Relaxed structures from a DFT study of the gas-phase oxidative addition RhCp + HCl → RhHCpCl

They can include metastable forms and fragments. Learned potentials proposed many of the starting structures.

A free molecule (5 C, 1 Cl, 6 H and 1 Rh atoms, singlet), relaxed in ωB97X-D3(BJ):
13
pbc="F F F"
Rh -0.173 1.168 -0.019
C -0.181 -0.805 -1.197
H -0.451 -0.903 -2.248
C 1.126 -0.388 -0.696
H 2.004 -0.195 -1.312
C 1.089 -0.382 0.722
H 1.916 -0.165 1.395
C -0.281 -0.589 1.09
H -0.674 -0.601 2.107
C -1.034 -0.941 -0.111
H -2.101 -1.157 -0.145
Cl -1.786 2.692 -0.393
H 0.548 2.266 0.808

The reactants' complex (5 C, 1 Cl, 6 H and 1 Rh atoms, triplet), relaxed in ωB97X-D3(BJ):
13
pbc="F F F"
Rh -0.68 -0.081 1.036
C -0.111 1.374 -0.588
H -0.17 2.457 -0.478
C 1.045 0.569 -0.357
H 2.018 0.931 -0.025
C 0.712 -0.785 -0.665
H 1.387 -1.64 -0.611
C -0.651 -0.822 -1.088
H -1.193 -1.705 -1.426
C -1.164 0.514 -1.039
H -2.16 0.83 -1.35
Cl -0.143 -0.698 3.366
H 1.11 -0.943 3.226

The products' complex (5 C, 1 Cl, 6 H and 1 Rh atoms, triplet), relaxed in ωB97X-D3(BJ):
13
pbc="F F F"
Rh 0.478 -0.235 1.188
C -1.255 -0.491 -0.366
H -2.171 -1.042 -0.154
C -1.053 0.902 -0.135
H -1.783 1.597 0.277
C 0.293 1.203 -0.483
H 0.765 2.183 -0.438
C 0.907 -0.007 -0.97
H 1.922 -0.095 -1.355
C -0.064 -1.045 -0.92
H 0.088 -2.084 -1.209
Cl -0.016 -1.245 3.116
H 1.888 0.36 1.451
